Relaxed structures from a DFT study of these cases:
- a 2-atom Mo cluster on α-cristobalite SiO2(101) with 2.4 OSiMe3 and 2.4 OH per nm²
- a single Mo adatom on α-cristobalite SiO2(101) with 2.4 OSiMe3 and 2.4 OH per nm²
- a 3-atom Mo cluster on α-cristobalite SiO2(101) with 2.4 OSiMe3 and 2.4 OH per nm²
- a 4-atom Mo cluster on α-cristobalite SiO2(101) with 2.4 OSiMe3 and 2.4 OH per nm²
- a 5-atom Mo cluster on α-cristobalite SiO2(101) with 2.4 OSiMe3 and 2.4 OH per nm²
- a 6-atom Mo cluster on α-cristobalite SiO2(101) with 2.4 OSiMe3 and 2.4 OH per nm²

They can include metastable forms and reference structures, such as a clean host or a free molecule. Learned potentials proposed many of the starting structures, and made any amorphous part.

A slab (C12H48Mo6O64Si36), relaxed in r2SCAN+rVV10 with the first 40 atoms held:
166
Lattice="12.8567 0 0 -2.0524 12.6918 0 0 0 30.6" pbc="T T F"
H 7.08 2.814 2
H 3.353 5.987 2
H -0.375 9.16 2
H 8.755 12.333 2
H 1.73 0.184 2.474
H 10.859 3.357 2.474
H 7.132 6.53 2.474
H 3.405 9.703 2.474
O 5.86 1.102 3.332
O 2.133 4.275 3.332
O 11.262 7.448 3.332
O 7.535 10.621 3.332
Si 6.589 2.542 3.355
Si 2.862 5.715 3.355
Si -0.866 8.888 3.355
Si 8.264 12.061 3.355
Si 2.254 0.294 3.843
O 9.266 0.518 3.774
Si 11.383 3.467 3.843
O 5.539 3.691 3.774
Si 7.656 6.64 3.843
O 1.812 6.864 3.774
Si 3.929 9.813 3.843
O 10.942 10.037 3.774
O 0 2.816 3.898
O 9.129 5.989 3.898
O 5.402 9.162 3.898
O 1.675 12.335 3.898
Si 5.232 0.017 4.345
O 2.383 1.84 4.29
Si 1.505 3.19 4.345
O 11.512 5.013 4.29
Si 10.634 6.363 4.345
O 7.785 8.186 4.29
Si 6.907 9.536 4.345
O 4.058 11.358 4.29
O 7.806 2.577 4.414
O 4.078 5.75 4.414
O 0.351 8.923 4.414
O 9.48 12.096 4.414
Si 9.104 1.721 4.838
Si 5.379 4.893 4.844
Si 1.647 8.07 4.837
O 10.411 2.67 4.867
O 6.681 5.848 4.865
O 2.957 9.014 4.866
Si 10.779 11.231 4.858
O -0.778 12.195 4.867
O 5.237 0.622 5.842
O 1.529 3.824 5.835
O 10.667 7.012 5.824
O 6.969 10.159 5.841
O 8.894 1.121 6.319
O 5.199 4.294 6.331
O 1.394 7.488 6.314
O 10.604 10.626 6.349
O 9.5 5.145 7.207
O 5.707 8.342 7.207
Si 4.744 0.273 7.343
O 0.378 1.984 7.276
Si 1.053 3.458 7.331
Si 10.162 6.619 7.304
Si 6.433 9.782 7.317
O 1.986 11.513 7.339
O 3.543 6.921 7.708
O 11.039 0.602 7.79
Si 9.547 1.218 7.789
O 3.691 1.395 7.831
Si 5.827 4.412 7.815
Si 2.072 7.583 7.772
O 9.055 7.67 7.822
O 5.359 10.885 7.804
O 7.324 3.813 7.87
O -0.052 4.511 7.863
O -0.168 10.076 7.945
Si -1.662 10.676 7.86
Si 5.017 7.306 8.24
O 6.021 0.338 8.331
Si 12.542 0.916 8.262
O 9.682 2.745 8.293
Si 8.853 4.13 8.291
O 5.902 5.957 8.3
O 11.405 6.665 8.332
O 2.219 9.099 8.306
O -1.557 12.228 8.333
O 2.293 3.522 8.356
O 7.627 9.77 8.405
Si 1.341 10.469 8.408
O 8.623 0.366 8.791
Si 3.565 2.644 8.846
O 4.893 3.567 8.813
Si -0.175 5.808 8.827
O 1.151 6.728 8.776
O 10.229 9.814 8.827
Si 5.231 12.146 8.805
Si 8.898 8.889 8.886
O 4.985 7.917 9.744
O -0.231 1.504 9.807
O 9.023 4.715 9.79
H 4.515 8.745 9.887
O 1.463 11.08 9.887
H 12.188 2.336 10.028
H 8.492 5.472 10.056
O 5.03 11.635 10.318
O 3.339 2.147 10.352
O -0.353 5.357 10.361
O 8.678 8.281 10.358
H 6.546 6.006 10.549
H 0.709 11.241 10.509
H 7.408 2.012 10.709
H -0.42 8.497 10.702
H 5.705 1.636 10.969
H 10.778 7.882 11.058
H 6.295 9.792 11.213
H 4.06 5.076 11.332
H 2.03 7.062 11.312
C 6.699 1.557 11.407
H 1.169 4.007 11.386
C -1.049 7.938 11.412
C 6.994 6.214 11.519
H 7.471 11.869 11.573
Mo 0.216 0.164 11.654
H 5.401 4.001 11.71
Si -0.259 6.279 11.747
Si 7.803 7.879 11.722
Si 5.126 12.486 11.742
H 7.647 5.388 11.812
Si 3.237 2.807 11.869
C 4.381 4.261 11.987
C 6.526 9.178 12.082
Mo -1.579 10.323 12.054
C 1.517 3.369 12.198
H 6.168 6.209 12.233
C 1.487 6.743 12.206
H 9.394 0.834 12.264
H 6.729 2.148 12.326
H 0.821 2.529 12.333
C 6.928 12.511 12.299
H -0.964 8.389 12.442
H 5.599 8.702 12.41
H 3.842 0.509 12.512
H 3.081 11.363 12.518
H 10.653 5.114 12.683
H 2.067 5.965 12.694
Mo 9.305 11.94 12.834
H 1.439 7.608 12.876
H 6.879 9.824 12.889
H 4.396 4.65 13.01
C 11.664 5.329 13.039
C 4.056 11.588 12.961
C 3.75 1.46 13.072
H 1.494 3.938 13.13
H 9.679 6.981 13.119
H 12.14 4.37 13.244
C 8.856 7.682 13.238
H 4.514 10.638 13.238
Mo -0.144 12.334 13.164
H 6.996 12.116 13.326
H 4.73 1.614 13.524
H 9.259 8.659 13.545
H 3.026 1.398 13.912
H 3.895 12.159 13.878
H 11.587 5.88 13.98
H 8.203 7.3 14.031
Mo 11.077 10.391 14.207
Mo 0.049 0.075 14.431

A slab (C12H48Mo6O64Si36), relaxed in r2SCAN+rVV10 with the first 40 atoms held:
166
Lattice="12.8567 0 0 -2.0524 12.6918 0 0 0 30.6" pbc="T T F"
H 7.08 2.814 2
H 3.353 5.987 2
H -0.375 9.16 2
H 8.755 12.333 2
H 1.73 0.184 2.474
H 10.859 3.357 2.474
H 7.132 6.53 2.474
H 3.405 9.703 2.474
O 5.86 1.102 3.332
O 2.133 4.275 3.332
O 11.262 7.448 3.332
O 7.535 10.621 3.332
Si 6.589 2.542 3.355
Si 2.862 5.715 3.355
Si -0.866 8.888 3.355
Si 8.264 12.061 3.355
Si 2.254 0.294 3.843
O 9.266 0.518 3.774
Si 11.383 3.467 3.843
O 5.539 3.691 3.774
Si 7.656 6.64 3.843
O 1.812 6.864 3.774
Si 3.929 9.813 3.843
O 10.942 10.037 3.774
O 0 2.816 3.898
O 9.129 5.989 3.898
O 5.402 9.162 3.898
O 1.675 12.335 3.898
Si 5.232 0.017 4.345
O 2.383 1.84 4.29
Si 1.505 3.19 4.345
O 11.512 5.013 4.29
Si 10.634 6.363 4.345
O 7.785 8.186 4.29
Si 6.907 9.536 4.345
O 4.058 11.358 4.29
O 7.806 2.577 4.414
O 4.078 5.75 4.414
O 0.351 8.923 4.414
O 9.48 12.096 4.414
Si 9.096 1.723 4.826
Si 5.378 4.893 4.845
Si 1.646 8.065 4.836
O 10.41 2.663 4.869
O 6.681 5.849 4.865
O 2.954 9.013 4.866
Si 10.786 11.229 4.862
O -0.782 12.205 4.864
O 1.59 3.847 5.825
O 10.656 7.014 5.83
O 6.932 10.184 5.832
O 5.235 0.574 5.87
O 8.788 1.138 6.294
O 5.221 4.287 6.332
O 1.401 7.424 6.289
O 10.696 10.603 6.353
O 0.549 1.902 7.16
O 9.599 5.08 7.192
O 5.786 8.312 7.22
Si 1.165 3.395 7.311
Si 10.24 6.56 7.322
Si 6.486 9.762 7.327
Si 4.889 0.235 7.421
O 11.085 0.626 7.377
O 2.191 11.464 7.544
O 3.629 6.83 7.594
Si 9.598 1.181 7.676
Si 2.145 7.471 7.717
O 7.392 3.781 7.802
Si 5.899 4.395 7.795
O 0.005 4.363 7.884
Si -1.547 10.661 7.863
Si 12.511 0.912 8.044
O 3.837 1.331 7.975
O 9.132 7.544 7.965
O -0.025 10.171 7.984
O 5.43 10.807 7.956
Si 5.064 7.253 8.206
O 6.236 0.373 8.316
O 9.748 2.683 8.259
O 2.395 3.453 8.344
Si 8.915 4.069 8.254
O 5.997 5.934 8.293
O 11.535 6.578 8.284
O 2.302 8.97 8.252
O 7.773 9.761 8.297
O -1.648 12.221 8.338
Si 1.509 10.371 8.552
O 8.847 0.26 8.748
O 1.277 6.567 8.733
O 4.992 3.567 8.829
Si -0.077 5.693 8.807
O 10.373 9.714 8.786
Si 3.676 2.632 8.909
Si 8.99 8.88 8.877
Si 5.391 12.145 8.867
O 12.304 1.559 9.556
H 11.882 2.416 9.687
O 4.939 7.842 9.715
O 9.059 4.639 9.764
H 4.364 8.605 9.841
H 8.465 5.341 10.045
O 1.687 10.688 10.094
O -0.274 5.244 10.341
O 8.711 8.496 10.414
O 5.23 11.79 10.425
H -0.111 12.394 10.423
O 3.463 2.259 10.453
H 6.715 6.103 10.613
H -0.697 8.356 10.61
H 7.787 2.143 10.754
H 10.607 7.466 10.887
Mo 0.21 0.062 11.045
H 6.074 1.834 11.045
H 6.159 9.783 11.175
H 4.099 5.202 11.335
C 11.58 7.714 11.303
H 1.891 7.191 11.354
C 7.073 1.731 11.474
H 1.217 3.992 11.551
C 7.182 6.319 11.576
Mo 0.358 11.152 11.587
Si -0.313 6.181 11.718
Mo 11.166 10.18 11.701
H 5.464 4.171 11.755
H 7.923 5.555 11.827
Si 7.843 8.046 11.762
Si 5.429 12.641 11.836
H 7.789 11.812 11.881
Si 3.358 2.922 11.96
C 4.439 4.426 12.026
C 6.459 9.24 12.069
C 1.368 6.792 12.229
H 9.757 0.866 12.259
H 6.387 6.215 12.316
H 11.502 8.19 12.311
H 7.134 2.35 12.373
C 1.613 3.384 12.366
H 5.582 8.706 12.443
C 7.227 12.585 12.439
H 0.91 2.538 12.462
H 10.586 5.04 12.634
H 2.013 6.058 12.705
H 3.3 11.735 12.68
H 6.762 9.963 12.827
H 3.854 0.583 12.896
H 1.224 7.629 12.921
Mo 9.913 12.238 12.88
Mo 1.774 0.342 12.969
H 4.449 4.855 13.032
C 11.606 5.207 12.991
C 4.311 11.848 13.085
C 3.947 1.657 13.221
H 12.052 4.23 13.177
H 1.581 3.964 13.291
H 9.632 7.189 13.293
C 8.912 8.007 13.283
H 4.669 10.851 13.342
H 5.026 1.734 13.372
H 9.447 8.951 13.457
H 7.241 12.361 13.512
H 11.549 5.743 13.942
Mo -1.157 11.099 13.938
H 4.244 12.427 14.008
H 8.238 7.861 14.135
H 3.493 1.804 14.212

A slab (C12H48Mo6O64Si36), relaxed in PBEsol with the first 40 atoms held:
166
Lattice="12.8567 0 0 -2.0524 12.6918 0 0 0 30.6" pbc="T T F"
H 7.08 2.814 2
H 3.353 5.987 2
H -0.375 9.16 2
H 8.755 12.333 2
H 1.73 0.184 2.474
H 10.859 3.357 2.474
H 7.132 6.53 2.474
H 3.405 9.703 2.474
O 5.86 1.102 3.332
O 2.133 4.275 3.332
O 11.262 7.448 3.332
O 7.535 10.621 3.332
Si 6.589 2.542 3.355
Si 2.862 5.715 3.355
Si -0.866 8.888 3.355
Si 8.264 12.061 3.355
Si 2.254 0.294 3.843
O 9.266 0.518 3.774
Si 11.383 3.467 3.843
O 5.539 3.691 3.774
Si 7.656 6.64 3.843
O 1.812 6.864 3.774
Si 3.929 9.813 3.843
O 10.942 10.037 3.774
O 0 2.816 3.898
O 9.129 5.989 3.898
O 5.402 9.162 3.898
O 1.675 12.335 3.898
Si 5.232 0.017 4.345
O 2.383 1.84 4.29
Si 1.505 3.19 4.345
O 11.512 5.013 4.29
Si 10.634 6.363 4.345
O 7.785 8.186 4.29
Si 6.907 9.536 4.345
O 4.058 11.358 4.29
O 7.806 2.577 4.414
O 4.078 5.75 4.414
O 0.351 8.923 4.414
O 9.48 12.096 4.414
Si 9.108 1.72 4.849
Si 1.648 8.068 4.849
O 10.417 2.672 4.884
Si 5.381 4.893 4.855
O 6.688 5.849 4.882
O 2.963 9.015 4.882
Si 10.782 11.23 4.869
O -0.773 12.198 4.884
O 10.677 7.014 5.833
O 6.972 10.166 5.849
O 5.239 0.605 5.861
O 1.515 3.806 5.854
O 8.902 1.117 6.338
O 1.392 7.491 6.337
O 5.198 4.299 6.352
O 10.604 10.621 6.365
O 9.565 5.122 7.235
O 5.723 8.339 7.217
Si 10.199 6.613 7.329
Si 6.455 9.78 7.338
Si 4.771 0.276 7.384
O 0.428 1.98 7.393
Si 1.089 3.467 7.381
O 1.991 11.524 7.417
O 3.564 6.906 7.699
O 11.075 0.585 7.794
Si 9.58 1.212 7.804
O 7.362 3.815 7.847
Si 5.862 4.421 7.828
Si 2.096 7.588 7.791
O 3.729 1.414 7.878
O -0.019 4.516 7.934
O 9.067 7.642 7.859
O -0.149 10.038 7.941
Si -1.645 10.654 7.877
O 5.38 10.877 7.856
Si 12.565 0.886 8.335
O 9.727 2.737 8.325
Si 8.885 4.123 8.319
O 5.94 5.966 8.332
Si 5.03 7.307 8.26
O 2.265 9.105 8.339
O 6.059 0.346 8.371
O 2.361 3.572 8.371
O 11.449 6.692 8.357
O 7.655 9.765 8.428
O -1.519 12.2 8.381
Si 1.342 10.455 8.464
O 8.67 0.364 8.832
O 1.195 6.744 8.833
Si 3.613 2.672 8.892
O 4.959 3.578 8.866
Si -0.142 5.829 8.887
Si 8.918 8.868 8.924
O 10.256 9.794 8.863
Si 5.269 12.148 8.859
O 9.022 4.691 9.832
O 4.971 7.913 9.772
O 12.589 1.404 9.917
H 4.471 8.74 9.889
O 1.416 11.006 9.976
H 12.14 2.24 10.142
H 8.408 5.386 10.132
O 3.371 2.194 10.408
O -0.342 5.405 10.435
O 8.696 8.284 10.411
O 5.08 11.651 10.386
H 6.54 5.982 10.564
H 0.636 11.191 10.582
H 7.601 2.03 10.909
H -0.389 8.562 10.872
H 5.863 1.692 11.104
H 10.787 7.942 11.245
H 6.27 9.765 11.29
H 2.069 7.054 11.392
H 1.112 3.944 11.482
C 7.018 6.17 11.537
C 6.852 1.563 11.57
H 4.137 5.073 11.56
C -1.02 7.986 11.583
H 7.554 11.733 11.68
Mo 0.186 0.124 11.781
H 7.69 5.339 11.811
Si -0.234 6.304 11.845
Si 7.805 7.846 11.768
Si 5.217 12.463 11.84
H 5.453 3.939 11.939
Si 3.247 2.794 11.956
C 6.491 9.109 12.143
C 4.419 4.215 12.19
Mo -1.552 10.28 12.237
C 1.517 3.333 12.303
H 6.202 6.133 12.276
C 1.527 6.725 12.293
H 3.704 0.436 12.419
H 9.532 0.704 12.437
H 5.557 8.593 12.42
C 7.016 12.386 12.422
H 6.869 2.113 12.525
H 0.859 2.449 12.481
H -0.901 8.394 12.648
H 3.112 11.421 12.623
H 10.672 5.121 12.782
H 2.091 5.903 12.752
H 1.512 7.576 12.995
H 6.812 9.724 12.999
C 4.122 11.568 13.043
Mo 9.319 11.88 12.99
C 3.724 1.356 13.068
C 11.696 5.33 13.13
H 1.499 3.925 13.232
H 4.397 4.55 13.241
H 9.629 6.882 13.207
Mo -0.133 12.318 13.24
H -0.674 4.359 13.313
C 8.858 7.661 13.287
H 4.538 10.572 13.258
H 7.027 11.945 13.447
H 4.753 1.4 13.456
H 9.345 8.63 13.542
H 3.04 1.315 13.965
H 4.028 12.108 13.997
H 11.636 5.874 14.086
H 8.176 7.379 14.11
Mo 11.145 10.408 14.4
Mo 0.075 0.063 14.554

A slab (C12H48Mo6O64Si36), relaxed in rev-vdW-DF2 with the first 40 atoms held:
166
Lattice="12.8567 0 0 -2.0524 12.6918 0 0 0 30.6" pbc="T T F"
H 7.08 2.814 2
H 3.353 5.987 2
H -0.375 9.16 2
H 8.755 12.333 2
H 1.73 0.184 2.474
H 10.859 3.357 2.474
H 7.132 6.53 2.474
H 3.405 9.703 2.474
O 5.86 1.102 3.332
O 2.133 4.275 3.332
O 11.262 7.448 3.332
O 7.535 10.621 3.332
Si 6.589 2.542 3.355
Si 2.862 5.715 3.355
Si -0.866 8.888 3.355
Si 8.264 12.061 3.355
Si 2.254 0.294 3.843
O 9.266 0.518 3.774
Si 11.383 3.467 3.843
O 5.539 3.691 3.774
Si 7.656 6.64 3.843
O 1.812 6.864 3.774
Si 3.929 9.813 3.843
O 10.942 10.037 3.774
O 0 2.816 3.898
O 9.129 5.989 3.898
O 5.402 9.162 3.898
O 1.675 12.335 3.898
Si 5.232 0.017 4.345
O 2.383 1.84 4.29
Si 1.505 3.19 4.345
O 11.512 5.013 4.29
Si 10.634 6.363 4.345
O 7.785 8.186 4.29
Si 6.907 9.536 4.345
O 4.058 11.358 4.29
O 7.806 2.577 4.414
O 4.078 5.75 4.414
O 0.351 8.923 4.414
O 9.48 12.096 4.414
Si 9.106 1.717 4.856
O 10.419 2.672 4.894
Si 5.381 4.889 4.862
O 6.689 5.85 4.892
Si 1.647 8.066 4.855
O 2.965 9.014 4.892
Si 10.78 11.227 4.876
O -0.77 12.196 4.894
O 1.523 3.827 5.85
O 10.666 7.023 5.834
O 5.236 0.625 5.855
O 6.969 10.167 5.853
O 8.889 1.1 6.341
O 1.379 7.474 6.338
O 5.199 4.276 6.355
O 10.598 10.606 6.371
O 9.506 5.142 7.229
O 5.705 8.338 7.227
O 0.378 1.979 7.319
Si 10.16 6.631 7.326
Si 6.426 9.791 7.339
Si 4.737 0.28 7.367
Si 1.046 3.468 7.36
O 1.982 11.508 7.372
O 3.553 6.871 7.704
O 11.055 0.542 7.808
Si 9.566 1.194 7.813
O 3.665 1.403 7.847
Si 5.847 4.394 7.843
Si 2.085 7.564 7.795
O 9.031 7.675 7.849
O 5.336 10.894 7.827
O 7.346 3.771 7.895
O -0.076 4.519 7.894
Si -1.649 10.656 7.887
O -0.156 10.025 7.967
Si 12.556 0.89 8.306
O 9.742 2.731 8.308
Si 8.881 4.11 8.324
O 5.943 5.949 8.33
Si 5.021 7.287 8.265
O 2.267 9.087 8.334
O 6.014 0.368 8.371
O 2.292 3.555 8.394
O 11.404 6.699 8.368
O 7.615 9.793 8.449
Si 1.353 10.447 8.45
O -1.504 12.214 8.362
O 8.632 0.369 8.842
O 1.165 6.725 8.829
Si 5.222 12.155 8.849
Si 3.558 2.649 8.885
O 4.906 3.561 8.862
Si -0.183 5.819 8.875
Si 8.887 8.893 8.933
O 10.232 9.817 8.879
O 9.056 4.679 9.84
O 4.954 7.889 9.783
O 12.606 1.469 9.87
H 4.444 8.707 9.916
O 1.464 11.037 9.951
H 12.136 2.3 10.077
H 8.527 5.447 10.113
O 3.329 2.141 10.398
O -0.375 5.373 10.42
O 8.668 8.285 10.415
O 5.019 11.644 10.372
H 6.542 5.98 10.629
H 0.695 11.233 10.559
H 7.504 2.043 10.815
H -0.434 8.537 10.787
H 5.77 1.699 11.011
H 10.756 7.91 11.153
H 6.248 9.778 11.259
H 1.129 4.008 11.432
H 4.055 5.106 11.367
H 2.065 7.009 11.355
C 6.754 1.59 11.485
C -1.062 7.969 11.502
C 7.021 6.183 11.593
H 7.484 11.813 11.669
Mo 0.201 0.204 11.787
H 5.398 4.017 11.77
Si -0.264 6.301 11.82
Si 7.783 7.875 11.789
Si 5.132 12.496 11.811
Si 3.224 2.826 11.92
H 7.712 5.366 11.855
C 4.37 4.288 12.034
C 6.459 9.143 12.128
Mo -1.574 10.344 12.189
C 1.495 3.383 12.256
H 6.22 6.147 12.345
C 1.497 6.765 12.267
H 9.428 0.796 12.364
H 6.765 2.167 12.423
H 0.799 2.537 12.419
H 5.524 8.635 12.409
C 6.939 12.473 12.39
H -0.97 8.403 12.547
H 3.826 0.523 12.574
H 3.052 11.396 12.586
H 10.639 5.131 12.772
H 2.053 6.004 12.823
H 1.458 7.681 12.882
H 6.766 9.778 12.97
C 4.039 11.606 13.03
Mo 9.308 11.95 12.975
C 3.743 1.485 13.136
H 4.372 4.68 13.065
C 11.659 5.347 13.125
H 1.485 3.97 13.187
H 9.624 6.97 13.24
H 12.138 4.383 13.343
C 8.825 7.716 13.326
H 4.485 10.64 13.305
Mo -0.126 12.363 13.271
H 6.972 12.072 13.426
H 4.732 1.637 13.59
H 9.268 8.69 13.612
H 3.013 1.436 13.984
H 3.893 12.184 13.955
H 11.588 5.916 14.065
H 8.141 7.386 14.129
Mo 11.121 10.414 14.364
Mo 0.069 0.095 14.58
